Relaxed crystal structures

Mg2HgZnS4 (I-42m), relaxed in r2SCANh:
{"group": "I-42m", "cell": {"a": 5.685, "c": 11.152}, "sites": [["Mg", "4d", 0, 0.5, 0.25], ["Hg", "2a", 0, 0, 0], ["Zn", "2b", 0, 0, 0.5], ["S", "8i", 0.2334, 0.2334, 0.3741]]}

Mg7Hg4Zn4GeS16 (I-4), relaxed in r2SCANh:
{"group": "I-4", "cell": {"a": 8.067, "c": 22.433}, "sites": [["Mg", "2a", 0, 0, 0], ["Mg", "2b", 0, 0, 0.5], ["Mg", "2c", 0, 0.5, 0.25], ["Mg", "4e", 0, 0, 0.2497], ["Mg", "4f", 0, 0.5, 0.5027], ["Hg", "8g", 0.2463, 0.253, 0.1238], ["Zn", "8g", 0.2463, 0.7469, 0.1234], ["Ge", "2d", 0, 0.5, 0.75], ["S", "8g", 0.0164, 0.2477, 0.9372], ["S", "8g", 0.0166, 0.2534, 0.4402], ["S", "8g", 0.0171, 0.7496, 0.188], ["S", "8g", 0.0169, 0.7623, 0.6835]]}

SrMg8Hg3Zn4S16 (I-4m2), relaxed in r2SCANh:
{"group": "I-4m2", "cell": {"a": 8.118, "c": 22.347}, "sites": [["Sr", "2a", 0, 0, 0], ["Mg", "16j", 0.2436, 0.2446, 0.3727], ["Hg", "2b", 0, 0, 0.5], ["Hg", "2c", 0, 0.5, 0.25], ["Hg", "2d", 0, 0.5, 0.75], ["Zn", "4e", 0, 0, 0.2451], ["Zn", "4f", 0, 0.5, 0.0032], ["S", "8i", 0.2277, 0, 0.691], ["S", "8i", 0.2374, 0, 0.1852], ["S", "8i", 0.2681, 0, 0.438], ["S", "8i", 0.2823, 0, 0.9289]]}

Mg8Hg4Zn4TeS15 (Cm), relaxed in r2SCANh:
{"group": "Cm", "cell": {"a": 23.825, "b": 8.102, "c": 8.111, "beta": 109.69}, "sites": [["Mg", "4b", 0, 0.2283, 0], ["Mg", "4b", 0.009, 0.2499, 0.5114], ["Mg", "4b", 0.2569, 0.2465, 0.2609], ["Mg", "4b", 0.2612, 0.2457, 0.7667], ["Hg", "2a", 0.132, 0, 0.3846], ["Hg", "2a", 0.3842, 0, 0.1412], ["Hg", "2a", 0.6383, 0, 0.8837], ["Hg", "2a", 0.8786, 0, 0.6242], ["Zn", "2a", 0.1337, 0, 0.8839], ["Zn", "2a", 0.3835, 0, 0.6342], ["Zn", "2a", 0.6405, 0, 0.4155], ["Zn", "2a", 0.8802, 0, 0.1388], ["Te", "2a", 0.5695, 0, 0.0931], ["S", "2a", 0.0704, 0, 0.5903], ["S", "2a", 0.0705, 0, 0.0556], ["S", "2a", 0.3201, 0, 0.3408], ["S", "2a", 0.3239, 0, 0.8121], ["S", "2a", 0.571, 0, 0.561], ["S", "2a", 0.8158, 0, 0.3012], ["S", "2a", 0.8205, 0, 0.8409], ["S", "4b", 0.1982, 0.2285, 0.9488], ["S", "4b", 0.1987, 0.2608, 0.4587], ["S", "4b", 0.4436, 0.2379, 0.6898], ["S", "4b", 0.444, 0.271, 0.2028]]}

Mg8Hg4CdZn3S16 (I-4m2), relaxed in r2SCANh:
{"group": "I-4m2", "cell": {"a": 8.072, "c": 22.457}, "sites": [["Mg", "16j", 0.2462, 0.2468, 0.3733], ["Hg", "4e", 0, 0, 0.2462], ["Hg", "4f", 0, 0.5, 0.5016], ["Cd", "2a", 0, 0, 0], ["Zn", "2b", 0, 0, 0.5], ["Zn", "2c", 0, 0.5, 0.25], ["Zn", "2d", 0, 0.5, 0.75], ["S", "8i", 0.2325, 0, 0.437], ["S", "8i", 0.2481, 0, 0.9321], ["S", "8i", 0.2627, 0, 0.6895], ["S", "8i", 0.2696, 0, 0.1862]]}

Mg8Hg4Zn4SeS15 (Cm), relaxed in r2SCANh:
{"group": "Cm", "cell": {"a": 23.758, "b": 8.059, "c": 8.062, "beta": 109.76}, "sites": [["Mg", "4b", 0, 0.2416, 0], ["Mg", "4b", 0.0033, 0.2499, 0.5043], ["Mg", "4b", 0.2525, 0.2487, 0.2539], ["Mg", "4b", 0.2541, 0.2484, 0.7563], ["Hg", "2a", 0.1275, 0, 0.3789], ["Hg", "2a", 0.3784, 0, 0.1311], ["Hg", "2a", 0.6299, 0, 0.878], ["Hg", "2a", 0.8763, 0, 0.6246], ["Zn", "2a", 0.1283, 0, 0.8784], ["Zn", "2a", 0.3781, 0, 0.6285], ["Zn", "2a", 0.6309, 0, 0.3913], ["Zn", "2a", 0.8769, 0, 0.13], ["Se", "2a", 0.5647, 0, 0.0846], ["S", "2a", 0.0653, 0, 0.0494], ["S", "2a", 0.0651, 0, 0.5833], ["S", "2a", 0.315, 0, 0.3332], ["S", "2a", 0.3164, 0, 0.8016], ["S", "2a", 0.5653, 0, 0.5512], ["S", "2a", 0.8134, 0, 0.2974], ["S", "2a", 0.8151, 0, 0.8332], ["S", "4b", 0.1918, 0.2316, 0.942], ["S", "4b", 0.192, 0.2644, 0.4458], ["S", "4b", 0.4401, 0.235, 0.6887], ["S", "4b", 0.4402, 0.2684, 0.1936]]}

CaMg8Hg3Zn4S16 (I-4m2), relaxed in r2SCANh:
{"group": "I-4m2", "cell": {"a": 8.078, "c": 22.338}, "sites": [["Ca", "2a", 0, 0, 0], ["Mg", "16j", 0.246, 0.2474, 0.3737], ["Hg", "2b", 0, 0, 0.5], ["Hg", "2c", 0, 0.5, 0.25], ["Hg", "2d", 0, 0.5, 0.75], ["Zn", "4e", 0, 0, 0.2471], ["Zn", "4f", 0, 0.5, 0.0019], ["S", "8i", 0.2301, 0, 0.6893], ["S", "8i", 0.2357, 0, 0.1859], ["S", "8i", 0.2675, 0, 0.4375], ["S", "8i", 0.2738, 0, 0.9331]]}

Mg7Hg4Zn4SnS16 (I-4), relaxed in r2SCANh:
{"group": "I-4", "cell": {"a": 8.105, "c": 22.496}, "sites": [["Mg", "2a", 0, 0, 0], ["Mg", "2b", 0, 0, 0.5], ["Mg", "2c", 0, 0.5, 0.25], ["Mg", "4e", 0, 0, 0.2501], ["Mg", "4f", 0, 0.5, 0.5052], ["Hg", "8g", 0.2429, 0.2558, 0.1225], ["Zn", "8g", 0.2433, 0.7442, 0.1221], ["Sn", "2d", 0, 0.5, 0.75], ["S", "8g", 0.0162, 0.2456, 0.9367], ["S", "8g", 0.0166, 0.2564, 0.4421], ["S", "8g", 0.0174, 0.7495, 0.1881], ["S", "8g", 0.0169, 0.7737, 0.6792]]}

PbMg7Hg4Zn4S16 (I-4), relaxed in r2SCANh:
{"group": "I-4", "cell": {"a": 8.119, "c": 22.485}, "sites": [["Pb", "2a", 0, 0, 0], ["Mg", "2b", 0, 0, 0.5], ["Mg", "2c", 0, 0.5, 0.25], ["Mg", "2d", 0, 0.5, 0.75], ["Mg", "4e", 0, 0, 0.2443], ["Mg", "4f", 0, 0.5, 0.0003], ["Hg", "8g", 0.242, 0.2435, 0.6278], ["Zn", "8g", 0.2428, 0.7563, 0.6282], ["S", "8g", 0.0161, 0.2549, 0.8135], ["S", "8g", 0.0166, 0.2429, 0.3074], ["S", "8g", 0.0167, 0.7229, 0.072], ["S", "8g", 0.0175, 0.7504, 0.5619]]}

Mg8Hg4Zn3BeS16 (I-4m2), relaxed in r2SCANh:
{"group": "I-4m2", "cell": {"a": 7.987, "c": 22.137}, "sites": [["Mg", "16j", 0.2456, 0.2538, 0.6269], ["Hg", "4e", 0, 0, 0.2481], ["Hg", "4f", 0, 0.5, 0.0042], ["Zn", "2a", 0, 0, 0], ["Zn", "2b", 0, 0, 0.5], ["Zn", "2c", 0, 0.5, 0.25], ["Be", "2d", 0, 0.5, 0.75], ["S", "8i", 0.229, 0, 0.9343], ["S", "8i", 0.2363, 0, 0.4379], ["S", "8i", 0.2658, 0, 0.6871], ["S", "8i", 0.2832, 0, 0.1922]]}
